Relaxed structures: Pa-3 RuS2(100) on Fd-3m Si(110)

2 cells of RuS2(100) on 3 of Si(110), with [010] along [001]; the film is strained by +2.5% and −3.3% in the plane and +0.4% along its normal. The learned potential PET-MAD placed the film on the substrate, for up to three pairs of terminations. DFT then relaxed up to 6 Å on each side of the interface, with the rest of the substrate held and the rest of the film rigid, and the same atoms of each slab alone.

The interface (6 H, 32 Ru, 64 S and 72 Si atoms), relaxed in r2SCAN+rVV10:
174
Lattice="0 5.431 0 -11.5209 0 0 0 0 60.48" pbc="T T F"
H -11.513 2.223 7.774
H -7.673 2.223 7.774
H -3.832 2.223 7.774
H -9.589 4.58 7.774
H -5.749 4.58 7.774
H -1.909 4.58 7.774
Si -9.593 0.02 8.989
Si -5.753 0.02 8.989
Si -1.913 0.02 8.989
Si -11.513 1.355 8.991
Si -7.672 1.355 8.991
Si -3.832 1.355 8.991
Si -11.515 2.723 10.89
Si -7.675 2.723 10.89
Si -3.834 2.723 10.89
Si -9.594 4.077 10.889
Si -5.754 4.077 10.889
Si -1.914 4.077 10.889
Si -9.599 0.004 12.804
Si -5.758 0.004 12.804
Si -1.918 0.004 12.804
Si -11.517 1.359 12.802
Si -7.677 1.359 12.802
Si -3.836 1.359 12.802
Si -7.681 2.716 14.717
Si -3.84 2.716 14.717
Si 0 2.716 14.717
Si -9.601 4.073 14.717
Si -5.76 4.073 14.717
Si -1.92 4.073 14.717
Si -9.601 0 16.637
Si -5.76 0 16.637
Si -1.92 0 16.637
Si -7.681 1.358 16.637
Si -3.84 1.358 16.637
Si 0 1.358 16.637
Si -7.681 2.716 18.557
Si -3.84 2.716 18.557
Si 0 2.716 18.557
Si -9.601 4.073 18.557
Si -5.76 4.073 18.557
Si -1.92 4.073 18.557
Si -9.601 0 20.477
Si -5.76 0 20.477
Si -1.92 0 20.477
Si -7.681 1.358 20.477
Si -3.84 1.358 20.477
Si 0 1.358 20.477
Si -7.681 2.716 22.398
Si -3.84 2.716 22.398
Si 0 2.716 22.398
Si -9.601 4.073 22.398
Si -5.76 4.073 22.398
Si -1.92 4.073 22.398
Si -9.601 0 24.318
Si -5.76 0 24.318
Si -1.92 0 24.318
Si -7.681 1.358 24.318
Si -3.84 1.358 24.318
Si 0 1.358 24.318
Si -3.852 2.752 26.203
Si -9.599 4.064 26.244
Si -5.769 4.082 26.242
Si -1.934 4.075 26.227
Si -11.515 2.711 26.251
Si -7.694 2.692 26.263
Si -5.736 0.089 28.12
Si -1.974 0.083 28.093
Si -11.508 1.268 28.108
Si -7.738 1.288 28.165
Si -3.862 1.506 28.172
Si -9.631 5.292 28.239
Si -1.708 4.049 29.868
Si -5.893 4.096 29.958
Si -0.103 2.451 30.086
Si -7.642 2.58 30.093
Si -3.765 2.926 30.143
Si -9.674 3.814 30.112
S -3.494 1.28 31.657
S -0.742 5.134 31.737
S -9.408 1.174 31.761
S -6.457 5.239 31.754
Ru -7.239 1.829 32.344
Ru -1.338 1.789 32.308
Ru -4.358 4.534 32.306
Ru -10.076 4.532 32.364
S -10.681 2.386 32.998
S -5.016 2.456 33.007
S -7.913 3.919 32.979
S -2.049 3.915 32.982
S -2.085 1.216 34.529
S -4.959 5.138 34.511
S -7.851 1.217 34.571
S -10.736 5.128 34.58
Ru -4.317 1.824 35.147
Ru -10.072 1.813 35.2
Ru -7.199 4.528 35.159
Ru -1.434 4.524 35.18
S -6.54 2.405 35.811
S -0.771 2.406 35.805
S -9.414 3.937 35.818
S -3.649 3.938 35.795
S -9.411 1.218 37.358
S -3.651 1.218 37.358
S -6.536 5.122 37.355
S -0.775 5.122 37.355
Ru -7.193 1.813 37.989
Ru -1.433 1.813 37.989
Ru -10.071 4.531 37.988
Ru -4.311 4.531 37.988
S -10.732 2.411 38.622
S -4.971 2.411 38.622
S -7.848 3.936 38.62
S -2.088 3.936 38.62
S -7.847 1.221 40.175
S -2.086 1.221 40.175
S -10.733 5.126 40.175
S -4.973 5.126 40.175
Ru -10.069 1.813 40.81
Ru -4.308 1.813 40.81
Ru -7.193 4.528 40.805
Ru -1.432 4.528 40.805
S -6.534 2.406 41.441
S -0.774 2.406 41.441
S -9.412 3.934 41.439
S -3.652 3.934 41.439
S -9.411 1.218 42.995
S -3.651 1.218 42.995
S -6.536 5.122 42.993
S -0.775 5.122 42.993
Ru -7.193 1.813 43.627
Ru -1.433 1.813 43.627
Ru -10.071 4.531 43.625
Ru -4.311 4.531 43.625
S -10.732 2.411 44.26
S -4.971 2.411 44.26
S -7.848 3.936 44.257
S -2.088 3.936 44.257
S -7.847 1.221 45.812
S -2.086 1.221 45.812
S -10.733 5.126 45.812
S -4.973 5.126 45.812
Ru -10.069 1.813 46.447
Ru -4.308 1.813 46.447
Ru -7.193 4.528 46.443
Ru -1.432 4.528 46.443
S -6.534 2.406 47.078
S -0.774 2.406 47.078
S -9.412 3.934 47.076
S -3.652 3.934 47.076
S -9.406 1.21 48.619
S -3.646 1.21 48.619
S -6.527 5.128 48.618
S -0.767 5.128 48.618
Ru -7.192 1.82 49.263
Ru -1.432 1.82 49.263
Ru -10.072 4.517 49.261
Ru -4.312 4.517 49.261
S -10.752 2.4 49.915
S -4.991 2.4 49.915
S -7.873 3.938 49.916
S -2.113 3.938 49.916
S -7.931 1.21 51.472
S -2.171 1.21 51.472
S -10.809 5.126 51.47
S -5.048 5.126 51.47
Ru -10.2 1.834 52
Ru -4.44 1.834 52
Ru -7.317 4.5 51.999
Ru -1.557 4.5 51.999
S -6.604 2.392 52.718
S -0.844 2.392 52.718
S -9.484 3.946 52.716
S -3.723 3.946 52.716

The strained slab of Pa-3 RuS2(100) alone (32 Ru and 64 S atoms), relaxed in r2SCAN+rVV10:
96
Lattice="0 5.431 0 -11.5209 0 0 0 0 34.56" pbc="T T F"
S -9.461 1.251 6.809
S -3.7 1.251 6.809
S -6.581 5.118 6.809
S -0.821 5.118 6.809
Ru -7.328 1.798 7.527
Ru -1.567 1.797 7.528
Ru -10.208 4.572 7.527
Ru -4.448 4.571 7.527
S -10.811 2.424 8.041
S -5.051 2.424 8.041
S -7.932 3.945 8.04
S -2.171 3.945 8.041
S -7.887 1.226 9.592
S -2.126 1.226 9.592
S -10.767 5.144 9.592
S -5.006 5.144 9.592
Ru -10.098 1.825 10.238
Ru -4.338 1.825 10.238
Ru -7.219 4.544 10.237
Ru -1.459 4.544 10.237
S -6.556 2.428 10.882
S -0.795 2.428 10.882
S -9.436 3.941 10.882
S -3.675 3.941 10.882
S -9.432 1.233 12.422
S -3.672 1.233 12.422
S -6.556 5.136 12.419
S -0.796 5.136 12.419
Ru -7.214 1.828 13.053
Ru -1.454 1.828 13.053
Ru -10.092 4.546 13.052
Ru -4.332 4.546 13.052
S -10.752 2.425 13.686
S -4.992 2.425 13.686
S -7.869 3.951 13.684
S -2.108 3.951 13.684
S -7.867 1.236 15.238
S -2.107 1.236 15.238
S -10.754 5.141 15.238
S -4.994 5.141 15.238
Ru -10.089 1.828 15.874
Ru -4.329 1.828 15.874
Ru -7.213 4.543 15.869
Ru -1.453 4.543 15.869
S -6.555 2.421 16.504
S -0.794 2.421 16.504
S -9.433 3.949 16.502
S -3.673 3.949 16.502
S -9.432 1.233 18.059
S -3.672 1.233 18.059
S -6.556 5.136 18.056
S -0.796 5.136 18.056
Ru -7.214 1.828 18.69
Ru -1.454 1.828 18.69
Ru -10.092 4.546 18.689
Ru -4.332 4.546 18.689
S -10.752 2.425 19.323
S -4.992 2.425 19.323
S -7.869 3.951 19.321
S -2.108 3.951 19.321
S -7.867 1.236 20.876
S -2.107 1.236 20.876
S -10.754 5.141 20.876
S -4.994 5.141 20.876
Ru -10.089 1.828 21.511
Ru -4.329 1.828 21.511
Ru -7.213 4.543 21.506
Ru -1.453 4.543 21.506
S -6.555 2.421 22.142
S -0.794 2.421 22.142
S -9.433 3.949 22.14
S -3.673 3.949 22.14
S -9.427 1.225 23.683
S -3.667 1.225 23.683
S -6.548 5.143 23.682
S -0.787 5.143 23.682
Ru -7.213 1.835 24.327
Ru -1.453 1.835 24.327
Ru -10.093 4.532 24.325
Ru -4.332 4.532 24.325
S -10.772 2.415 24.979
S -5.012 2.415 24.979
S -7.894 3.953 24.979
S -2.133 3.953 24.979
S -7.952 1.225 26.536
S -2.192 1.225 26.536
S -10.829 5.141 26.534
S -5.069 5.141 26.534
Ru -10.221 1.849 27.063
Ru -4.461 1.849 27.063
Ru -7.338 4.514 27.063
Ru -1.578 4.514 27.063
S -6.625 2.407 27.781
S -0.865 2.407 27.781
S -9.505 3.961 27.78
S -3.744 3.961 27.78
